BeOsSn (I4mm)

BeOsSn was modelled from BeOsSi (I4mm; itself a constructed crystal) by replacing Si by Sn.

Method
We optimised the atoms and lattice with plane-wave r2SCAN in VASP, keeping the symmetry. For comparison we relaxed it with the hybrid HSE06 (VASP).

Computing times, on virtual CPUs of a shared Intel Xeon server
Method | k-points | One run
r2SCAN (VASP) | 9×9×9 | 45 s on 1 CPU
LAK (VASP) | 9×9×9 | 72 s on 1 CPU
HSE06 (VASP) | 5×5×5 | 3.1 min on 6 CPUs
One run is the wall time to compute the 3-atom cell from scratch, at fixed geometry with those k-points, plus any analysis of its bands, orbitals and charges, which differs between methods. Semilocal runs correct the energies, forces and stresses of HSE06 (VASP) for a coarse k-mesh, and a single run's time leaves them out.

Spin-orbit coupling is left out of the gap, though the crystal holds Os. A mobility here is the drift mobility that phonons alone allow, with no impurities, defects or alloy disorder; a Hall mobility can be 0.6 to 2 times that. It is from the Boltzmann equation at the r2SCAN geometry, with bands fitted to a separate HSE06 run and spin–orbit coupling added. The phonons and couplings are PBEsol's, as the program for them takes no meta-GGA. The phonons are adjusted to match the speeds of sound and zone-centre vibrations of r2SCAN (VASP), and PBEsol's permittivity is lowered by a rule tuned to measured ones. In tests with r2SCAN the mobility was 0.7 to 1.2 times the highest measured one for the purest crystals (Si, Ge, GaAs and InP). Across 33 crystals this ratio was typically 1.3, as it was with PBEsol, and between 0.8 and 5 in four cases out of five. A change of under about 10% can be numerical. For holes, two kinds of valley lie so close in energy that HSE06's usual error could change the mobility greatly. The HSE06 k-mesh is coarse, which can put its gap about 0.1 eV off.

Structure
The crystal is tetragonal (I4mm). Its primitive cell in fractional coordinates:
a, b, c = 3.142, 3.142, 4.917 Å; α, β, γ = 108.63°, 71.37°, 90°
Be 0.3672 0.6328 0.2657
Sn 0.667 0.333 0.6661
Os 0.9735 0.0265 0.0531

Stability
At 0 K, r2SCAN finds no imaginary vibration at the zone centre. In r2SCAN it is unstable against its elements.

Properties
Method | Band gap (eV) | Formation energy (eV/atom) | Volume per atom (Å³) | Electron mobility at 300 K (mean over directions), in cm²/(V s)
r2SCAN | 0.12 | 0.039 | 14.44 | 147
HSE06 | 0.50 | −0.076 | 14.26 | n/a